Relaxed structures: amorphous SiO2/HfO2 with an oxide layer of 50% Li and 50% Mo

Each slab has the added oxide between SiO2 below and HfO2 above. Learned potentials melted, quenched and relaxed it. DFT then relaxed only its middle, for up to 12 steps.

A slab (Hf24Li4Mo4O110Si24), relaxed in r2SCAN:
166
Lattice="10.5 0 0 0 10.5 0 0 0 29" pbc="T T F"
O 8.393 4.509 5.068
O 8.244 7.063 5.058
O 7.973 9.884 5.142
O 0.347 5.81 5.279
O 7.394 2.097 5.41
O 5.726 4.216 5.543
O 3.001 4.612 5.572
Si 9.213 5.822 5.594
O 9.852 1.128 5.746
Si 7.237 3.66 5.847
Si 8.248 0.815 5.919
Si 8.273 8.459 5.899
O 0.649 3.451 5.99
Si 1.443 4.853 6.082
O 4.195 2.248 6.179
Si 4.308 3.884 6.266
O 9.821 8.393 6.336
Si 0.405 1.994 6.626
O 1.873 1.411 6.877
O 1.326 9.439 7.146
O 9.158 5.789 7.221
Si 3.43 1.327 7.267
O 7.431 8.527 7.315
O 3.8 10.243 7.371
O 7.784 0.582 7.472
O 7.485 3.846 7.459
O 1.698 5.361 7.613
Si 0.031 8.687 7.739
O 4.382 4.26 7.87
O 3.086 7.684 7.933
O 10.147 2.132 8.022
Si 2.68 9.255 7.994
Si 8.338 4.94 8.317
Si 7.905 9.722 8.353
Si 1.965 6.646 8.552
O 0.535 7.417 8.609
O 3.798 1.893 8.739
O 9.495 9.501 8.683
Si 4.533 3.268 9.111
O 7.496 5.982 9.235
O 9.364 4.208 9.316
Si 9.886 2.679 9.521
O 2.416 9.803 9.544
O 6.069 2.973 9.647
Li 7.268 1.527 9.714
O 7.075 9.974 9.689
O 2.386 6.024 9.992
O 0.898 2.669 10.094
O 8.889 1.879 10.457
O 4.124 3.939 10.528
O 6.021 7.707 10.53
O 4.741 10.061 10.604
Si 7.055 6.432 10.751
Si 6.125 9.28 10.848
Si 3.218 10.46 10.81
O 3.011 1.543 11.12
Si 5.655 3.692 11.127
Si 1.713 2.479 11.444
O 6.336 5.1 11.356
Si 2.267 5.564 11.572
O 8.11 6.9 11.841
O 1.928 3.984 11.978
O 0.993 6.467 12.047
O 5.901 2.582 12.232
Li 8.815 1.913 12.334
O 6.702 9.715 12.267
O 2.716 9.829 12.254
O 0.896 1.375 12.432
O 3.597 5.949 12.388
O 10.395 9.024 12.505
Si 0.367 7.478 13.116
Mo 1.167 10.17 13.196
O 5.747 6.828 13.646
O 7.558 1.323 13.695
Si 4.463 5.87 13.791
Si 6.931 10.317 13.785
O 5.038 4.3 13.944
Hf 7.718 7.202 13.887
O 7.755 4.082 14.008
O 9.735 6.903 14.025
O 1.543 8.169 14.031
Mo 6.433 3.055 14.103
O 10.464 3.403 14.522
O 7.853 9.155 14.458
O 5.531 10.47 14.583
O 1.22 0.094 14.814
O 3.471 6.195 15.002
O 7.746 6.352 15.619
O 6.144 2.59 15.78
Hf 2.123 7.391 15.921
O 3.465 8.851 16.107
Mo 0.208 3.774 16.16
O 1.147 5.277 16.189
Li 9.326 8.793 16.272
Hf 4.891 10.123 16.405
O 1.05 2.276 16.819
O 9.024 3.969 16.866
O 5.429 4.893 16.852
O 0.45 7.845 17.014
O 9.667 0.004 17.107
O 4.439 1.245 17.462
Hf 7.538 6.013 17.493
O 6.459 9.855 17.602
O 2.96 6.871 17.777
Hf 5.62 3.008 17.899
O 5.788 7.133 17.875
Mo 4.37 5.839 18.047
O 8.246 7.944 18.04
Hf 0.739 0.762 18.172
O 7.364 2.074 18.244
O 3.495 4.138 18.198
Hf 8.222 0.315 18.402
O 2.403 10.191 18.361
O 6.916 4.435 18.724
O 9.104 5.74 18.794
Hf 10.141 7.534 18.799
O 0.367 3.957 18.871
Hf 8.827 3.618 19.016
O 9.693 1.661 19.209
Hf 6.488 8.469 19.328
Hf 3.723 0.705 19.391
O 0.017 9.512 19.523
O 2.032 1.982 19.61
O 4.877 2.396 19.715
Hf 2.085 3.958 19.653
O 4.451 5.982 19.792
Li 2.7 7.601 19.811
O 1.08 6.48 19.933
O 4.846 9.511 19.964
O 7.832 9.703 20.008
O 6.707 7.038 20.757
O 9.223 7.665 21.014
O 8.719 3.711 21.125
O 3.481 4.175 21.375
Hf 9.906 9.705 21.449
O 3.498 0.795 21.535
O 6.112 0.793 21.484
O 8.819 0.898 21.512
O 6.009 4.24 21.493
O 3.548 7.645 21.499
O 0.727 4.268 21.718
Hf 0.057 6.264 21.7
Hf 4.988 2.522 21.87
Hf 5.094 6.055 21.9
O 0.799 0.609 22.042
Hf 10.156 2.466 21.977
O 0.82 8.213 22.248
Hf 4.895 9.734 22.213
Hf 7.67 7.476 22.572
O 5.694 8.003 22.702
Hf 7.581 4.168 22.896
O 8.973 5.901 22.908
Hf 7.449 0.855 23.049
Hf 2.275 4.271 23.02
O 8.409 9.376 23.011
Hf 2.374 0.991 23.181
Hf 2.515 7.617 23.157
O 3.621 2.592 23.411
O 6.342 2.607 23.379
O 6.543 5.842 23.398
O 3.7 5.883 23.419
O 8.817 2.525 23.53
O 1.245 6.026 23.461
O 1.144 2.601 23.583
O 3.076 9.572 23.606
O 5.832 10.412 23.788

A slab (Hf24Li4Mo4O110Si24), relaxed in r2SCAN:
166
Lattice="10.5 0 0 0 10.5 0 0 0 29" pbc="T T F"
O 4.413 2.258 5.158
O 3.94 5.146 5.208
O 2.058 3.404 5.347
O 4.41 7.723 5.462
O 5.436 10.142 5.549
O 2.868 0.084 5.619
O 1.858 6.798 5.617
Si 3.628 3.621 5.692
O 9.622 7.086 5.666
O 7.02 7.79 5.824
Si 4.308 0.776 5.907
O 0.536 1.276 5.855
Si 3.434 6.524 5.944
O 0.703 9.109 6.036
Si 5.616 8.594 6.113
O 10.113 3.799 6.187
Si 0.883 2.815 6.276
O 7.891 5.193 6.297
Si 0.564 7.515 6.294
Si 8.194 6.815 6.418
Si 1.424 10.497 6.355
O 8.135 2.381 7.009
Si 8.693 3.921 6.961
O 3.928 3.719 7.281
O 4.317 1.161 7.498
O 3.536 6.479 7.554
O 5.439 8.671 7.73
O 1.507 2.741 7.792
O 0.491 7.145 7.89
O 1.609 0.13 7.977
O 6.822 0.281 8.026
O 8.406 7.182 7.998
Si 4.563 2.6 8.235
Si 7.302 1.797 8.293
O 6.127 2.892 8.333
Li 2.351 4.376 8.413
O 8.848 4.271 8.521
Si 1.221 1.483 8.779
O 10.134 1.476 8.896
Si 9.74 7.282 8.937
Si 6.03 9.64 8.88
Si 3.673 6.725 9.137
O 5.212 6.686 9.605
O 9.838 8.743 9.631
O 3.961 2.773 9.682
O 7.811 1.664 9.829
O 2.99 5.373 9.786
O 2.779 7.923 9.782
O 4.806 10.182 9.825
O 7.058 8.934 9.896
O 9.793 6.079 9.987
O 1.852 1.589 10.251
Si 9.351 1.744 10.294
Si 8.847 4.726 10.268
O 7.196 5.014 10.307
O 9.572 3.271 10.749
Si 6.03 5.974 10.861
Si 3.129 2.295 10.986
Si 9.938 9.338 11.144
O 9.843 0.48 11.214
Si 3.237 5.18 11.424
Si 2.35 8.067 11.378
Si 4.576 10.188 11.448
Si 7.082 8.692 11.518
O 2.654 3.685 11.67
O 4.839 5.182 11.662
O 0.886 8.736 11.655
O 3.957 1.169 11.802
O 6.58 7.185 11.773
O 2.522 6.545 12.005
O 8.629 8.857 11.981
O 3.441 9.131 11.963
O 8.954 5.116 12.071
O 6.001 9.78 12.117
O 0.359 3.702 13.74
Mo 9.582 4.983 13.749
O 3.568 3.036 13.977
Li 2.432 10.412 14.269
O 10.436 6.438 14.365
O 7.752 7.128 14.45
O 8.438 4.29 14.8
Hf 1.639 3.116 15.246
O 5.882 2.168 15.309
Mo 4.676 3.425 15.337
O 5.604 4.879 15.286
O 1.697 9.186 15.346
O 2.307 1.288 15.531
O 2.809 4.613 15.685
O 9.199 9.148 15.792
O 6.328 9.196 15.818
Hf 0.358 7.835 15.925
Mo 7.644 7.945 15.947
Li 7.627 2.65 16.011
O 0.897 3.542 17.038
O 6.825 6.706 17.089
O 9.177 7.113 17.083
Hf 2.227 10.402 17.087
O 1.173 6.441 17.211
O 4.346 3.467 17.258
O 3.451 8.601 17.3
O 4.218 0.684 17.41
O 0.431 0.928 17.394
O 7.692 1.033 17.416
O 7.624 3.867 17.469
Hf 2.457 4.904 17.722
O 0.72 8.97 17.671
Hf 6.031 10.256 17.665
Hf 5.957 4.891 17.844
O 4.181 6.105 17.835
Li 9.394 4.718 17.875
O 7.615 9.025 17.994
Hf 9.415 10.053 17.965
Mo 3.819 7.74 18.819
Hf 0.68 2.252 18.948
Hf 4.166 2.088 18.984
Hf 7.737 2.4 19.003
Hf 7.938 7.253 18.986
O 5.35 8.653 19.008
O 9.534 3.316 19.123
O 2.485 3.367 19.081
Hf 0.621 7.401 19.068
O 2.401 0.819 19.229
O 5.853 3.345 19.238
O 5.957 0.821 19.41
O 9.535 6.041 19.42
O 2.334 6.088 19.447
O 9.517 8.626 19.446
O 9.418 0.846 19.478
O 6.351 5.972 19.461
O 2.433 8.541 19.586
O 0.72 1.954 21.096
O 4.222 1.952 21.094
O 7.722 1.951 21.094
O 0.721 7.204 21.104
O 4.22 7.202 21.098
O 7.725 7.201 21.101
O 0.723 4.678 21.296
O 4.222 4.678 21.294
O 7.724 4.676 21.294
O 0.723 9.927 21.293
O 4.223 9.926 21.291
O 7.727 9.925 21.293
Hf 2.473 0.541 21.579
Hf 5.976 0.539 21.578
Hf 9.474 0.541 21.58
Hf 2.473 5.792 21.587
Hf 5.974 5.79 21.585
Hf 9.473 5.792 21.588
Hf 0.722 3.204 22.682
Hf 4.222 3.202 22.68
Hf 7.723 3.202 22.68
Hf 0.723 8.457 22.686
Hf 4.224 8.455 22.682
Hf 7.725 8.454 22.684
O 2.475 1.91 23.049
O 5.973 1.91 23.048
O 9.47 1.909 23.053
O 9.473 4.35 23.11
O 2.472 4.351 23.11
O 5.973 4.351 23.108
O 2.478 7.161 23.058
O 5.971 7.162 23.053
O 9.471 7.159 23.062
O 2.473 9.603 23.106
O 5.975 9.603 23.105
O 9.475 9.601 23.109

A slab (Hf24Li4Mo4O110Si24), relaxed in r2SCAN:
166
Lattice="10.5 0 0 0 10.5 0 0 0 29" pbc="T T F"
O 0.461 9.756 5.13
O 0.655 1.933 5.236
O 9.621 7.134 5.325
O 3.019 0.403 5.563
O 9.746 4.379 5.629
Si 1.363 0.512 5.739
Si 9.87 8.713 5.824
O 8.379 9.39 5.814
Si 10.28 2.947 6.22
O 5.738 10.232 6.243
Si 9.252 5.818 6.273
Si 4.124 10.233 6.62
O 7.651 5.815 6.679
O 3.642 8.702 6.681
O 8.962 2.128 6.758
O 4.944 6.432 6.757
Si 7.14 9.61 6.871
O 2.16 6.698 7.22
O 0.056 8.493 7.277
O 1.25 0.537 7.356
Si 3.674 7.267 7.392
O 0.745 3.134 7.536
Si 6.43 6.566 7.471
O 6.796 8.162 7.534
O 10.139 5.967 7.629
Si 0.728 7.141 7.872
O 7.773 0.113 7.984
O 4.055 0.388 8.114
Si 8.644 1.46 8.21
Si 0.999 1.764 8.393
O 10.053 1.309 9.046
O 6.143 5.999 8.993
O 3.961 7.389 8.987
O 7.787 2.509 9.196
O 2.146 2.06 9.423
O 1.033 7.341 9.434
Si 4.226 10.171 9.61
O 5.347 9.065 9.908
Si 5.354 7.235 9.95
O 2.781 9.544 10.12
O 9.275 7.94 10.536
O 4.266 1.014 10.605
Si 7.716 3.133 10.698
Si 2.851 1.774 10.824
Si 0.275 7.461 10.824
O 6.758 7.399 10.92
O 9.134 3.886 11.063
O 6.483 4.143 11.055
O 4.708 6.226 11.173
Si 7.978 8.224 11.443
O 2.974 3.19 11.541
O 0.263 6.001 11.524
O 7.762 9.817 11.482
Si 2.17 9.683 11.592
O 1.792 0.81 11.698
O 7.514 1.923 11.757
O 0.98 8.605 11.771
Si 5.601 5.152 11.969
Si 10.059 4.686 12.127
Si 7.976 0.566 12.458
O 0.735 3.687 12.695
Li 0.331 1.659 12.77
O 3.196 9.512 12.857
O 4.539 4.379 12.998
O 8.326 7.678 12.98
O 9.37 0.629 13.179
Mo 2.639 4.086 13.181
O 6.556 5.686 13.243
O 9.133 5.156 13.382
O 2.312 5.705 13.469
O 6.776 0.238 13.649
Si 8.007 6.271 13.717
Si 2.823 9.75 14.41
Li 10.074 10.056 14.459
O 1.4 0.015 14.578
Li 5.366 4.862 14.617
O 5.923 8.335 14.613
O 2.658 3.123 14.7
O 2.968 8.31 15.148
O 0.166 2.293 15.154
Mo 6.808 9.791 15.18
O 3.698 0.33 15.318
O 7.964 6.452 15.343
O 5.716 3.129 15.464
O 8.383 9.247 15.474
O 7.474 1.146 15.886
Hf 2.118 1.492 15.908
O 8.359 3.959 15.933
Hf 4.579 7.771 16.043
O 0.378 5.052 16.143
O 4.795 5.83 16.099
Mo 10.243 3.389 16.447
Mo 7.026 2.739 16.458
O 5.669 9.659 16.802
O 0.956 0.463 17.217
Hf 8.164 5.876 17.185
O 1.169 3.013 17.488
O 3.35 1.86 17.698
O 9.129 2.293 17.71
O 6.639 4.323 17.808
O 9.813 7.059 17.795
O 3.602 7.39 17.805
O 6.485 6.938 17.851
O 6.264 1.762 17.971
O 2.84 4.85 18.082
Hf 4.776 5.518 18.135
O 9.592 4.654 18.189
Hf 0.927 5.559 18.238
Hf 4.678 0.432 18.293
Li 8.45 0.509 18.482
Si 1.3 0.23 18.744
O 2.777 9.988 18.774
O 8.082 9.22 19.05
Hf 2.78 3.11 19.316
O 0.309 9.7 19.432
O 4.668 3.988 19.538
Hf 6.586 8.045 19.549
Hf 9.708 8.093 19.502
O 4.979 9.28 19.51
Hf 6.467 2.978 19.648
Hf 9.589 3.113 19.613
Hf 3.195 8.149 19.568
O 1.286 7.027 19.704
O 1.329 1.511 19.795
O 1.024 4.175 19.771
O 4.728 1.462 20.008
O 8.168 1.56 20.035
O 4.717 6.716 19.971
O 8.019 4.107 20.102
O 8.169 6.823 20.066
O 9.931 7.915 21.65
O 2.926 2.664 21.654
O 6.428 2.665 21.654
O 9.929 2.663 21.657
O 2.929 7.914 21.652
O 6.432 7.916 21.651
O 2.928 0.137 21.847
O 6.431 0.139 21.848
O 2.929 5.388 21.849
O 6.427 5.387 21.849
O 9.928 0.136 21.85
O 9.926 5.387 21.851
Hf 1.178 1.251 22.138
Hf 4.679 1.252 22.136
Hf 8.18 1.252 22.139
Hf 1.178 6.501 22.134
Hf 4.678 6.503 22.135
Hf 8.176 6.501 22.137
Hf 2.928 3.915 23.239
Hf 6.426 3.915 23.238
Hf 9.927 3.915 23.24
Hf 2.928 9.165 23.236
Hf 6.429 9.166 23.236
Hf 9.928 9.163 23.238
O 1.178 2.619 23.611
O 4.678 2.619 23.609
O 8.179 2.62 23.611
O 1.178 7.869 23.605
O 4.68 7.871 23.606
O 8.178 7.87 23.607
O 1.178 5.061 23.662
O 4.678 5.061 23.663
O 8.174 5.061 23.665
O 1.179 10.31 23.664
O 4.678 10.311 23.661
O 8.178 10.312 23.666

A slab (Hf24Li4Mo4O110Si24), relaxed in r2SCAN:
166
Lattice="10.5 0 0 0 10.5 0 0 0 29" pbc="T T F"
O 3.448 8.718 5.078
O 0.634 7.739 5.233
O 6.03 9.548 5.208
O 8.596 8.468 5.566
O 4.009 0.845 5.674
O 7.993 0.663 5.839
Si 2.166 7.961 5.804
Si 4.506 9.771 5.789
O 9.42 3.087 5.958
O 9.349 5.873 6.049
O 2.666 6.396 6.03
Si 7.485 9.611 5.981
O 3.148 3.468 6.142
Si 9.773 7.464 6.122
O 10.472 0.589 6.224
Si 9.185 1.55 6.517
Si 3.411 1.947 6.737
Si 2.521 4.906 6.738
Si 9.834 4.478 6.763
O 0.948 4.583 6.912
O 1.863 9.152 6.918
Si 1.078 0.036 7.28
O 2.069 1.305 7.395
O 4.611 9.432 7.387
O 7.209 9.273 7.544
O 10.144 7.732 7.699
O 4.399 2.02 8.034
O 8.902 1.745 8.118
O 3.348 5.159 8.095
O 9.188 4.302 8.252
Si 5.838 8.989 8.341
O 0.243 10.16 8.619
O 5.655 7.423 8.73
Si 4.475 6.133 8.958
Si 10.474 8.602 9.023
Si 9.336 2.95 9.161
O 5.531 5.12 9.609
Si 4.306 2.223 9.677
O 0.388 2.965 9.698
O 1.288 7.991 9.725
O 5.746 9.822 9.687
O 5.804 2.61 10.052
O 3.019 3.172 10.093
O 3.456 6.679 10.057
O 9.283 8.429 10.094
O 8.372 2.913 10.413
O 7.874 6.197 10.398
O 4.021 0.933 10.66
Si 2.502 7.747 10.734
Si 1.548 3.256 10.799
Si 6.47 5.528 10.87
Si 4.679 9.993 10.885
O 3.332 9.087 11.005
Si 8.787 7.302 11.139
Si 6.952 2.722 11.215
O 1.343 4.693 11.584
O 5.695 6.722 11.686
O 6.692 4.256 11.81
O 1.411 2.123 11.946
O 9.983 6.54 11.887
O 5.57 9.423 12.124
O 1.967 7.21 12.189
O 7.877 8.081 12.248
O 6.957 1.582 12.261
Si 6.282 8.016 12.428
Si 0.882 5.985 12.451
Si 1.5 1.647 13.465
Li 2.134 9.084 13.7
O 1.155 0.138 13.805
Li 6.993 0.875 13.844
O 5.91 7.76 14.01
O 2.909 2.139 14.132
O 0.752 5.806 14.066
O 4.574 0.076 14.245
O 0.357 2.412 14.446
O 5.356 2.615 14.538
Si 4.169 1.497 14.885
O 3.367 8.639 15.203
Mo 5.13 8.925 15.177
O 7.768 1.959 15.443
O 7.269 4.652 15.419
O 6.593 10.043 15.62
O 9.411 10.349 15.577
Mo 0.087 1.154 15.778
Mo 6.493 3.206 15.852
Mo 0.531 5.745 15.977
O 9.813 4.637 16.281
O 2.092 4.869 16.264
O 10.34 7.424 16.283
O 1.572 0.621 16.387
O 4.179 1.302 16.492
Li 6.145 5.937 16.464
O 5.394 7.933 16.636
Li 2.384 9.406 16.744
O 5.124 4.163 16.754
Hf 7.86 0.446 16.976
O 9.719 1.868 17.255
O 6.67 2.138 17.643
Hf 3.383 4.211 17.752
O 3.442 6.191 18.109
O 0.669 6.158 18.187
O 1.148 9.269 18.166
O 3.777 9.383 18.201
O 8.875 9.643 18.195
O 6.409 10.019 18.201
O 1.637 2.938 18.27
O 6.362 6.282 18.3
Hf 10.17 8.012 18.323
Hf 4.71 0.716 18.397
Hf 4.781 7.6 18.63
O 4.358 2.661 18.879
Hf 10.086 2.703 19.203
O 8.412 4.094 19.319
O 8.453 1.419 19.606
Hf 6.827 2.687 19.71
O 8.535 7.643 19.654
Hf 7.476 5.865 19.81
Hf 1.915 6.085 19.777
Hf 2.247 9.397 19.79
Hf 7.509 9.553 19.803
O 3.268 0.649 19.905
O 3.115 4.494 19.859
Hf 2.514 2.526 20.007
O 3.259 7.705 20.094
O 5.945 0.88 20.24
O 0.67 1.31 20.225
O 0.668 7.91 20.249
O 6.003 8.112 20.221
O 0.539 4.28 20.3
O 6.04 4.464 20.338
O 1.847 2.692 21.914
O 7.097 2.682 21.915
O 1.849 6.18 21.908
O 7.098 6.184 21.912
O 1.849 9.683 21.913
O 7.099 9.678 21.914
O 4.572 2.681 22.107
O 9.82 2.686 22.105
O 4.574 6.181 22.105
O 9.823 6.184 22.101
O 4.573 9.68 22.105
O 9.825 9.686 22.107
Hf 0.437 0.937 22.397
Hf 5.688 0.931 22.398
Hf 0.44 4.435 22.395
Hf 5.688 4.433 22.397
Hf 0.44 7.932 22.392
Hf 5.691 7.93 22.398
Hf 3.103 2.683 23.496
Hf 8.354 2.683 23.498
Hf 3.104 6.18 23.493
Hf 8.357 6.181 23.495
Hf 3.105 9.68 23.495
Hf 8.355 9.681 23.496
O 1.811 0.938 23.867
O 4.251 0.929 23.92
O 7.06 0.932 23.867
O 9.501 0.934 23.923
O 1.812 4.438 23.87
O 4.253 4.431 23.921
O 7.063 4.435 23.867
O 9.504 4.433 23.92
O 1.813 7.932 23.864
O 4.253 7.93 23.921
O 7.064 7.933 23.871
O 9.505 7.931 23.917

A slab (Hf24Li4Mo4O110Si24), relaxed in r2SCAN:
166
Lattice="10.5 0 0 0 10.5 0 0 0 29" pbc="T T F"
O 6.463 9.793 5.244
O 0.962 0.732 5.297
O 8.982 10.395 5.304
O 3.79 0.089 5.525
O 9.45 2.54 5.545
O 8.366 7.775 5.482
O 7.145 3.904 5.625
Si 7.912 9.303 5.823
Si 9.97 1.032 5.905
O 9.337 5.275 5.854
O 4.889 5.607 5.928
O 4.597 8.189 5.972
Si 5.062 9.721 6.082
Si 2.286 0.317 6.161
O 4.737 3.018 6.168
Si 8.681 3.822 6.192
Si 5.747 4.28 6.359
Si 9.066 6.73 6.536
Si 4.341 6.861 6.833
O 0.046 7.358 6.867
O 1.889 9.407 6.873
O 2.49 1.681 7.035
O 2.732 6.909 7.178
Si 3.699 2.698 7.357
Si 1.471 7.931 7.43
O 9.979 0.842 7.521
O 7.829 9.237 7.456
O 5.452 10.163 7.621
O 8.748 3.639 7.812
O 8.011 6.479 7.796
O 3.157 4.156 7.898
O 6.177 4.528 7.91
O 5.326 6.929 8.142
O 0.675 4.201 8.536
Si 6.609 5.971 8.517
Si 6.807 9.943 8.511
O 4.516 2.015 8.576
O 7.575 0.856 8.849
Si 9.202 0.938 8.938
O 1.165 8.256 8.999
Si 9.725 3.75 9.082
Si 2.181 4.166 9.182
O 9.66 2.274 9.744
O 9.728 10.135 9.688
O 6.641 9.081 9.844
Si 3.641 1.659 9.949
O 2.396 2.735 9.963
Si 0.038 8.819 10.025
O 9.363 4.89 10.148
O 2.657 5.401 10.118
O 6.766 5.864 10.109
O 3.073 0.117 10.209
O 9.437 7.649 10.2
Si 9.678 6.242 10.977
O 3.008 7.918 11.078
O 4.615 2.069 11.168
Si 2.344 6.431 11.349
Si 2.602 9.496 11.343
O 0.712 6.356 11.41
O 0.907 9.289 11.355
Si 6.648 9.127 11.487
Si 6.938 6.185 11.686
O 5.418 10.132 11.859
O 6.277 7.619 11.981
O 8.528 6.2 12.115
Si 5.509 1.214 12.239
O 7.984 9.662 12.174
O 6.995 1.751 12.363
O 6.357 4.972 12.608
O 2.826 5.853 12.783
O 2.728 10.023 12.85
Li 3.659 3.238 13.035
O 10.391 1.016 13.211
Hf 8.427 0.723 13.413
O 4.71 1.498 13.605
O 8.837 3.172 13.695
Hf 0.735 9.529 13.713
O 2.268 2.249 13.75
O 1.145 7.587 13.87
Mo 7.416 4.27 14.046
O 0.743 4.839 13.979
Si 1.771 6.091 14.099
Hf 0.44 2.869 14.188
O 9.443 9.465 14.586
Mo 3.327 0.8 14.722
O 6.346 3.397 15.024
O 7.88 5.63 14.98
O 7.722 0.828 15.196
O 1.74 10.402 15.179
O 2.601 6.019 15.467
O 4.335 10.052 15.457
O 3.506 1.978 16.01
O 0.131 2.499 16.016
Li 7.513 7.09 16.212
O 6.675 8.916 16.232
Hf 8.486 9.78 16.362
Li 7.146 2.205 16.555
O 1.55 8.028 17.066
O 10.459 10.45 17.256
Hf 2.813 6.26 17.432
Hf 5.154 9.335 17.4
O 8.361 3.394 17.528
O 8.674 8.002 17.485
O 4.289 7.563 17.604
O 5.116 3.584 17.716
O 2.751 4.188 17.706
O 8.205 0.779 17.764
Mo 1.438 9.585 17.849
O 3.135 10.306 17.848
Hf 10.044 2.117 17.872
Hf 3.554 1.941 18.049
O 5.397 0.839 18.208
O 1.566 1.924 18.534
O 10.449 3.908 18.871
O 6.684 5.413 19.04
O 1.639 6.079 19.065
O 6.39 9.147 19.076
Mo 5.373 4.186 19.324
Hf 8.441 4.157 19.318
Hf 8.015 7.848 19.332
Hf 1.833 4.127 19.434
Hf 7.203 0.692 19.455
O 1.152 9.212 19.486
O 6.483 2.768 19.802
O 4.093 5.443 19.802
O 8.937 2.17 19.871
O 3.789 2.792 19.866
O 9.033 6.086 19.899
O 8.812 9.519 19.924
Li 1.114 7.452 20.184
O 2.489 0.678 21.537
O 7.742 0.684 21.523
O 2.49 4.168 21.544
O 7.742 4.18 21.523
O 2.492 7.666 21.537
O 7.744 7.678 21.521
O 5.013 0.68 21.721
O 10.267 0.68 21.733
O 5.015 4.178 21.727
O 10.268 4.178 21.736
O 5.016 7.676 21.717
O 10.27 7.681 21.728
Hf 3.895 2.428 22.023
Hf 9.152 2.43 22.015
Hf 3.897 5.926 22.022
Hf 9.153 5.93 22.011
Hf 3.899 9.426 22.014
Hf 9.154 9.43 22.012
Hf 1.235 0.676 23.124
Hf 6.483 0.681 23.106
Hf 1.233 4.175 23.128
Hf 6.486 4.181 23.108
Hf 1.234 7.675 23.122
Hf 6.486 7.679 23.103
O 2.526 2.42 23.501
O 5.334 2.43 23.542
O 7.773 2.434 23.48
O 0.082 5.93 23.548
O 2.525 5.925 23.496
O 5.335 5.933 23.542
O 7.774 5.934 23.475
O 0.083 9.428 23.549
O 2.526 9.421 23.485
O 5.335 9.43 23.536
O 7.773 9.431 23.473
O 0.083 2.427 23.552
